Relaxed structures: P6/mmm YCu5(0001) on P-4m2 AlInAs2(001) [zincblende (100)]

5 cells of YCu5(0001) on 6 of AlInAs2(001), with [1-100] along [010]; the film is strained by −0.5% and −4.3% in the plane and +2.1% along its normal. The learned potential PET-MAD placed the film on the substrate, for up to three pairs of terminations. DFT then relaxed up to 6 Å on each side of the interface, with the rest of the substrate held and the rest of the film rigid, and the same atoms of each slab alone.

The interface (24 Al, 48 As, 75 Cu, 24 In and 15 Y atoms), relaxed in r2SCAN+rVV10:
186
Lattice="0 8.2796 0 -12.4194 -4.1398 0 0 0 48" pbc="T T F"
In -8.283 0.006 7.41
In -0.003 0.006 7.41
In -4.143 4.146 7.41
As -8.277 -2.461 7.61
As -12.417 1.678 7.61
As -4.138 1.678 7.61
As -8.28 2.473 7.609
As 0 2.473 7.609
As -4.14 6.613 7.609
Al -10.349 -2.073 9.037
Al -10.352 2.068 9.039
Al -6.209 2.067 9.037
Al -2.072 2.068 9.039
Al -6.212 6.207 9.039
Al -2.069 6.206 9.037
As -10.332 -0.004 10.411
As -6.225 -0.003 10.412
As -2.053 -0.004 10.411
As -10.365 4.137 10.412
As -6.192 4.136 10.411
As -2.086 4.137 10.412
In -8.28 0 12.009
In -4.14 0 12.009
In 0 0 12.009
In -8.28 4.14 12.009
In -4.14 4.14 12.009
In 0 4.14 12.009
As -8.28 -2.07 13.61
As -8.28 2.07 13.61
As -4.14 2.07 13.61
As 0 2.07 13.61
As -4.14 6.21 13.61
As 0 6.21 13.61
Al -10.35 -2.07 14.958
Al -6.21 -2.07 14.958
Al -10.35 2.07 14.958
Al -6.21 2.07 14.958
Al -2.07 2.07 14.958
Al -2.07 6.21 14.958
As -10.35 0 16.306
As -6.21 0 16.306
As -2.07 0 16.306
As -10.35 4.14 16.306
As -6.21 4.14 16.306
As -2.07 4.14 16.306
In -8.28 0 17.907
In -4.14 0 17.907
In 0 0 17.907
In -8.28 4.14 17.907
In -4.14 4.14 17.907
In 0 4.14 17.907
As -8.28 -2.07 19.508
As -8.28 2.07 19.508
As -4.14 2.07 19.508
As 0 2.07 19.508
As -4.14 6.21 19.508
As 0 6.21 19.508
Al -10.35 -2.07 20.856
Al -6.21 -2.07 20.856
Al -10.35 2.07 20.856
Al -6.21 2.07 20.856
Al -2.07 2.07 20.856
Al -2.07 6.21 20.856
As -10.35 0 22.204
As -6.21 0 22.204
As -2.07 0 22.204
As -10.35 4.14 22.204
As -6.21 4.14 22.204
As -2.07 4.14 22.204
In -8.28 0 23.805
In -4.14 0 23.805
In 0 0 23.805
In -8.28 4.14 23.805
In -4.14 4.14 23.805
In 0 4.14 23.805
As -12.395 -2.091 25.367
As -12.405 2.067 25.409
As -4.138 2.084 25.415
As -4.124 6.229 25.377
As -8.251 -2.087 25.49
As -8.276 2.075 25.471
Al -2.035 6.79 26.623
Al -10.377 -2.011 26.804
Al -2.026 1.885 26.777
Al -10.372 2.078 26.827
Al -6.203 2.064 26.882
Al -6.123 6.16 26.871
In -8.008 4.115 28.243
As -10.713 4.188 28.237
As -6.45 -0.071 28.259
As -10.584 0.046 28.297
In -3.766 0.31 28.297
In -0.96 3.829 28.253
As -5.317 4.078 28.293
As -0.851 0.126 28.398
As -2.848 5.801 28.672
Cu -11.897 -3.393 30.421
Cu -9.478 0.727 30.376
Cu -9.453 3.386 30.387
Cu -2.107 7.496 30.379
Y -9.465 -2.066 30.517
Cu -12.017 -0.757 30.474
Cu -7.007 -0.743 30.462
Y -11.974 2.056 30.474
Cu -4.49 3.351 30.469
Cu -6.972 4.846 30.48
Cu -4.537 0.699 30.634
Y -6.978 2.031 30.591
Cu -1.99 4.721 30.564
Y -2.024 1.947 30.697
Y -4.554 6.162 30.854
Cu -9.512 2.037 32.449
Cu -11.939 -2.11 32.51
Cu -7.042 -2.089 32.515
Cu -0.769 -0.064 32.485
Cu -10.729 -0.027 32.513
Cu -8.278 -0.028 32.47
Cu -10.726 4.1 32.498
Cu -8.258 4.104 32.496
Cu -2.015 6.185 32.531
Cu -5.803 -0.008 32.607
Cu -3.251 -0.036 32.584
Cu -4.543 2.055 32.584
Cu -5.787 4.099 32.59
Cu -3.276 4.09 32.566
Cu -0.765 4.125 32.568
Cu -9.482 3.386 34.544
Cu -11.985 -3.489 34.561
Y -9.517 -2.113 34.62
Cu -11.974 -0.748 34.574
Cu -7.057 -0.738 34.581
Cu -9.468 0.673 34.555
Cu -4.516 0.666 34.595
Y -11.952 2.024 34.615
Y -7.003 2.043 34.64
Y -2.029 2.033 34.649
Cu -4.511 3.413 34.609
Cu -7.044 4.825 34.572
Cu -2.045 4.823 34.581
Cu -2.024 7.529 34.589
Y -4.552 6.177 34.7
Cu -11.979 -2.109 36.637
Cu -7.012 -2.109 36.637
Cu -10.736 -0.037 36.641
Cu -8.252 -0.038 36.641
Cu -5.768 -0.037 36.641
Cu -3.285 -0.038 36.641
Cu -0.8 -0.037 36.641
Cu -9.496 2.031 36.637
Cu -4.528 2.031 36.637
Cu -10.736 4.101 36.641
Cu -8.252 4.102 36.641
Cu -5.769 4.101 36.641
Cu -3.284 4.102 36.641
Cu -0.801 4.101 36.641
Cu -2.044 6.171 36.637
Cu -11.975 -3.462 38.657
Cu -11.979 -0.749 38.656
Cu -7.011 -0.749 38.656
Cu -9.491 0.677 38.657
Cu -4.523 0.677 38.657
Cu -9.495 3.391 38.656
Cu -4.527 3.391 38.656
Cu -7.007 4.817 38.657
Cu -2.039 4.817 38.657
Cu -2.043 7.531 38.656
Y -9.493 -2.106 38.752
Y -11.977 2.034 38.752
Y -7.009 2.034 38.752
Y -2.041 2.034 38.752
Y -4.525 6.174 38.752
Cu -10.738 -0.038 40.635
Cu -8.255 -0.037 40.638
Cu -5.77 -0.038 40.635
Cu -3.287 -0.037 40.638
Cu -0.802 -0.038 40.635
Cu -10.738 4.102 40.638
Cu -8.254 4.102 40.635
Cu -5.771 4.102 40.638
Cu -3.286 4.102 40.635
Cu -0.803 4.102 40.638
Cu -11.98 -2.107 40.673
Cu -7.013 -2.107 40.673
Cu -9.496 2.033 40.673
Cu -4.529 2.033 40.673
Cu -2.045 6.173 40.673

The strained slab of P6/mmm YCu5(0001) alone (75 Cu and 15 Y atoms), relaxed in r2SCAN+rVV10:
90
Lattice="0 8.2796 0 -12.4194 -4.1398 0 0 0 24" pbc="T T F"
Cu -11.989 -3.447 6.93
Cu -11.982 -0.746 6.93
Cu -7.014 -0.746 6.93
Cu -9.504 0.692 6.93
Cu -4.537 0.693 6.93
Cu -9.498 3.394 6.93
Cu -4.53 3.394 6.93
Cu -7.02 4.832 6.93
Cu -2.053 4.832 6.93
Cu -2.046 7.534 6.93
Y -9.501 -2.097 7.072
Y -11.985 2.043 7.072
Y -7.017 2.043 7.072
Y -2.049 2.043 7.072
Y -4.534 6.183 7.072
Cu -11.985 -2.097 8.978
Cu -7.017 -2.097 8.978
Cu -10.743 -0.027 8.967
Cu -8.259 -0.027 8.959
Cu -5.775 -0.027 8.967
Cu -3.291 -0.027 8.959
Cu -0.807 -0.027 8.967
Cu -9.501 2.043 8.978
Cu -4.533 2.043 8.978
Cu -10.743 4.113 8.959
Cu -8.259 4.113 8.967
Cu -5.775 4.113 8.959
Cu -3.291 4.113 8.967
Cu -0.807 4.113 8.959
Cu -2.049 6.183 8.978
Cu -11.979 -3.469 11.005
Y -9.501 -2.097 10.994
Cu -11.99 -0.725 11.006
Cu -7.022 -0.725 11.006
Cu -9.495 0.671 11.005
Cu -4.528 0.671 11.005
Y -11.985 2.043 10.995
Y -7.018 2.043 10.995
Y -2.049 2.043 10.994
Cu -9.506 3.414 11.006
Cu -4.538 3.414 11.006
Cu -7.011 4.811 11.006
Cu -2.044 4.811 11.005
Y -4.534 6.183 10.995
Cu -2.055 7.554 11.006
Cu -11.986 -2.098 13.034
Cu -7.018 -2.098 13.034
Cu -10.742 -0.027 13.038
Cu -8.259 -0.028 13.038
Cu -5.775 -0.027 13.038
Cu -3.291 -0.028 13.038
Cu -0.807 -0.027 13.038
Cu -9.502 2.041 13.034
Cu -4.534 2.041 13.034
Cu -10.742 4.112 13.038
Cu -8.258 4.113 13.038
Cu -5.775 4.112 13.038
Cu -3.291 4.113 13.038
Cu -0.807 4.112 13.038
Cu -2.05 6.181 13.034
Cu -11.981 -3.452 15.054
Y -9.499 -2.096 15.149
Cu -11.985 -0.738 15.053
Cu -7.017 -0.738 15.053
Cu -9.497 0.688 15.054
Cu -4.529 0.688 15.054
Y -11.983 2.044 15.149
Y -7.015 2.044 15.149
Y -2.048 2.044 15.149
Cu -9.501 3.401 15.053
Cu -4.533 3.401 15.053
Cu -7.013 4.827 15.054
Cu -2.045 4.828 15.054
Y -4.532 6.184 15.149
Cu -2.05 7.541 15.053
Cu -10.744 -0.027 17.032
Cu -8.261 -0.027 17.035
Cu -5.776 -0.027 17.032
Cu -3.293 -0.027 17.035
Cu -0.808 -0.027 17.032
Cu -10.745 4.113 17.035
Cu -8.26 4.113 17.032
Cu -5.777 4.113 17.035
Cu -3.292 4.113 17.032
Cu -0.809 4.113 17.035
Cu -11.987 -2.096 17.07
Cu -7.019 -2.096 17.07
Cu -9.503 2.044 17.07
Cu -4.535 2.044 17.07
Cu -2.051 6.184 17.07

The interface (24 Al, 48 As, 75 Cu, 24 In and 15 Y atoms), relaxed in r2SCAN+rVV10:
186
Lattice="0 8.2796 0 -12.4194 -4.1398 0 0 0 48" pbc="T T F"
In -8.283 0.006 7.454
In -0.003 0.006 7.454
In -4.143 4.146 7.454
As -8.277 -2.461 7.654
As -12.417 1.678 7.654
As -4.138 1.678 7.654
As -8.28 2.473 7.653
As 0 2.473 7.653
As -4.14 6.613 7.653
Al -10.349 -2.073 9.081
Al -10.352 2.068 9.083
Al -6.209 2.067 9.081
Al -2.072 2.068 9.083
Al -6.212 6.207 9.083
Al -2.069 6.206 9.081
As -10.332 -0.004 10.455
As -6.225 -0.003 10.456
As -2.053 -0.004 10.455
As -10.365 4.137 10.456
As -6.192 4.136 10.455
As -2.086 4.137 10.456
In -8.28 0 12.053
In -4.14 0 12.053
In 0 0 12.053
In -8.28 4.14 12.053
In -4.14 4.14 12.053
In 0 4.14 12.053
As -8.28 -2.07 13.654
As -8.28 2.07 13.654
As -4.14 2.07 13.654
As 0 2.07 13.654
As -4.14 6.21 13.654
As 0 6.21 13.654
Al -10.35 -2.07 15.002
Al -6.21 -2.07 15.002
Al -10.35 2.07 15.002
Al -6.21 2.07 15.002
Al -2.07 2.07 15.002
Al -2.07 6.21 15.002
As -10.35 0 16.35
As -6.21 0 16.35
As -2.07 0 16.35
As -10.35 4.14 16.35
As -6.21 4.14 16.35
As -2.07 4.14 16.35
In -8.28 0 17.951
In -4.14 0 17.951
In 0 0 17.951
In -8.28 4.14 17.951
In -4.14 4.14 17.951
In 0 4.14 17.951
As -8.28 -2.07 19.552
As -8.28 2.07 19.552
As -4.14 2.07 19.552
As 0 2.07 19.552
As -4.14 6.21 19.552
As 0 6.21 19.552
Al -10.35 -2.07 20.9
Al -6.21 -2.07 20.9
Al -10.35 2.07 20.9
Al -6.21 2.07 20.9
Al -2.07 2.07 20.9
Al -2.07 6.21 20.9
As -10.35 0 22.248
As -6.21 0 22.248
As -2.07 0 22.248
As -10.35 4.14 22.248
As -6.21 4.14 22.248
As -2.07 4.14 22.248
In -8.28 0 23.849
In -4.14 0 23.849
In 0 0 23.849
In -8.28 4.14 23.849
In -4.14 4.14 23.849
In 0 4.14 23.849
As -8.286 -2.089 25.402
As -8.282 2.095 25.415
As -4.132 2.05 25.401
As -4.135 6.235 25.415
As 0.001 2.066 25.515
As 0.001 6.188 25.575
Al -6.208 -1.982 26.73
Al -6.208 2.156 26.731
Al -10.293 -2.156 26.837
Al -2.127 1.984 26.837
Al -10.239 2.05 26.907
Al -2.177 6.19 26.907
As -6.776 0.078 28.024
As -5.635 4.216 28.022
In -12.414 0.06 28.226
As -9.832 -0.106 28.257
As -2.157 -0.047 28.293
As -2.577 4.034 28.258
As -10.248 4.094 28.293
In -4.654 1.101 29.148
In -7.752 5.242 29.149
Cu -6.207 -0.903 30.318
Cu -7.461 1.158 30.325
Cu -6.197 3.238 30.319
Cu -4.942 5.301 30.323
Cu -8.705 -0.909 30.415
Cu -11.143 -0.811 30.444
Cu -3.699 3.237 30.412
Cu -11.206 3.265 30.387
Cu -1.261 3.328 30.443
Cu -1.197 7.407 30.388
Cu -10.033 -2.963 30.489
Cu -3.662 -0.936 30.465
Cu -12.413 1.234 30.548
Cu -2.378 1.181 30.49
Cu -8.739 3.202 30.467
Y -12.414 -2.907 32.387
Cu -4.99 -1.59 32.376
Cu -7.435 -0.165 32.424
Y -9.905 1.189 32.416
Y -4.936 1.208 32.44
Cu -7.409 2.549 32.375
Cu -4.967 3.976 32.423
Y -7.465 5.346 32.437
Y -2.491 5.328 32.416
Cu -9.94 -1.577 32.476
Cu -12.41 -0.183 32.483
Cu -2.43 -0.199 32.492
Cu -12.404 2.62 32.465
Cu -2.463 2.564 32.477
Cu -9.975 3.939 32.494
Cu -9.915 -2.952 34.502
Cu -11.165 -0.88 34.504
Cu -8.677 -0.876 34.491
Cu -6.193 -0.873 34.459
Cu -3.723 -0.886 34.477
Cu -12.408 1.194 34.481
Cu -7.428 1.2 34.471
Cu -2.482 1.189 34.502
Cu -11.171 3.258 34.517
Cu -8.678 3.25 34.473
Cu -6.205 3.267 34.462
Cu -3.722 3.264 34.49
Cu -1.234 3.26 34.505
Cu -4.969 5.34 34.469
Cu -1.231 7.394 34.514
Y -12.408 -2.945 36.548
Cu -9.926 -1.579 36.532
Cu -4.958 -1.579 36.532
Cu -12.411 -0.168 36.533
Cu -7.443 -0.168 36.533
Cu -2.475 -0.168 36.533
Y -9.925 1.195 36.548
Y -4.957 1.195 36.548
Cu -12.41 2.561 36.532
Cu -7.442 2.561 36.532
Cu -2.474 2.561 36.532
Cu -9.927 3.972 36.533
Cu -4.959 3.972 36.533
Y -7.441 5.335 36.548
Y -2.473 5.335 36.548
Cu -9.924 -2.944 38.569
Cu -11.165 -0.872 38.577
Cu -8.682 -0.874 38.577
Cu -6.197 -0.872 38.577
Cu -3.714 -0.874 38.577
Cu -12.408 1.196 38.569
Cu -7.44 1.196 38.569
Cu -2.472 1.196 38.569
Cu -11.166 3.266 38.577
Cu -8.681 3.268 38.577
Cu -6.198 3.266 38.577
Cu -3.713 3.268 38.577
Cu -1.23 3.266 38.577
Cu -4.956 5.335 38.569
Cu -1.229 7.407 38.577
Y -12.412 -2.941 40.524
Y -9.928 1.198 40.524
Y -4.96 1.198 40.524
Y -7.444 5.338 40.524
Y -2.477 5.338 40.524
Cu -9.928 -1.597 40.617
Cu -4.961 -1.597 40.617
Cu -12.41 -0.148 40.618
Cu -7.442 -0.148 40.618
Cu -2.475 -0.148 40.618
Cu -12.412 2.542 40.617
Cu -7.444 2.542 40.617
Cu -2.477 2.542 40.617
Cu -9.926 3.992 40.618
Cu -4.958 3.992 40.618

The strained slab of P6/mmm YCu5(0001) alone (75 Cu and 15 Y atoms), relaxed in r2SCAN+rVV10:
90
Lattice="0 8.2796 0 -12.4194 -4.1398 0 0 0 24" pbc="T T F"
Cu -9.928 -2.95 6.938
Cu -12.411 1.19 6.936
Cu -7.444 1.191 6.936
Cu -2.476 1.191 6.938
Cu -4.961 5.331 6.938
Cu -11.168 -0.879 6.968
Cu -8.683 -0.883 6.968
Cu -6.2 -0.88 6.966
Cu -3.714 -0.882 6.966
Cu -11.166 3.258 6.967
Cu -8.683 3.261 6.969
Cu -6.2 3.259 6.967
Cu -3.717 3.261 6.965
Cu -1.231 3.258 6.966
Cu -1.231 7.401 6.966
Y -12.412 -2.948 8.845
Y -9.925 1.19 8.846
Y -4.957 1.191 8.835
Y -7.441 5.328 8.846
Y -2.474 5.33 8.842
Cu -9.926 -1.592 8.95
Cu -4.957 -1.59 8.949
Cu -12.409 -0.166 8.948
Cu -7.439 -0.169 8.948
Cu -2.474 -0.169 8.949
Cu -12.41 2.549 8.948
Cu -7.441 2.546 8.949
Cu -2.477 2.551 8.949
Cu -9.929 3.973 8.948
Cu -4.956 3.971 8.949
Cu -9.923 -2.953 10.965
Cu -11.165 -0.881 10.961
Cu -8.682 -0.883 10.959
Cu -6.197 -0.881 10.962
Cu -3.713 -0.883 10.96
Cu -12.408 1.188 10.965
Cu -7.44 1.187 10.966
Cu -2.474 1.188 10.963
Cu -11.166 3.259 10.961
Cu -8.681 3.258 10.96
Cu -6.198 3.256 10.959
Cu -3.714 3.259 10.963
Cu -1.23 3.258 10.959
Cu -4.958 5.327 10.965
Cu -1.23 7.398 10.962
Y -12.405 -2.952 12.994
Cu -9.923 -1.587 12.979
Cu -4.955 -1.587 12.979
Cu -12.407 -0.176 12.979
Cu -7.439 -0.176 12.979
Cu -2.472 -0.176 12.979
Y -9.921 1.188 12.994
Y -4.954 1.188 12.994
Cu -12.407 2.553 12.979
Cu -7.439 2.553 12.979
Cu -2.471 2.553 12.979
Cu -9.923 3.964 12.979
Cu -4.955 3.964 12.979
Y -7.437 5.328 12.994
Y -2.47 5.328 12.994
Cu -9.921 -2.952 15.015
Cu -11.161 -0.88 15.023
Cu -8.679 -0.881 15.024
Cu -6.194 -0.88 15.023
Cu -3.711 -0.881 15.024
Cu -12.405 1.188 15.015
Cu -7.437 1.188 15.015
Cu -2.469 1.188 15.015
Cu -11.163 3.258 15.024
Cu -8.677 3.26 15.023
Cu -6.195 3.258 15.024
Cu -3.71 3.26 15.023
Cu -1.227 3.258 15.024
Cu -4.953 5.328 15.015
Cu -1.226 7.4 15.023
Y -12.409 -2.949 16.971
Y -9.925 1.191 16.971
Y -4.957 1.191 16.971
Y -7.441 5.331 16.971
Y -2.473 5.331 16.971
Cu -9.925 -1.605 17.063
Cu -4.957 -1.605 17.063
Cu -12.407 -0.155 17.064
Cu -7.439 -0.155 17.064
Cu -2.471 -0.155 17.064
Cu -12.409 2.535 17.063
Cu -7.441 2.535 17.063
Cu -2.473 2.535 17.063
Cu -9.923 3.985 17.064
Cu -4.955 3.985 17.064
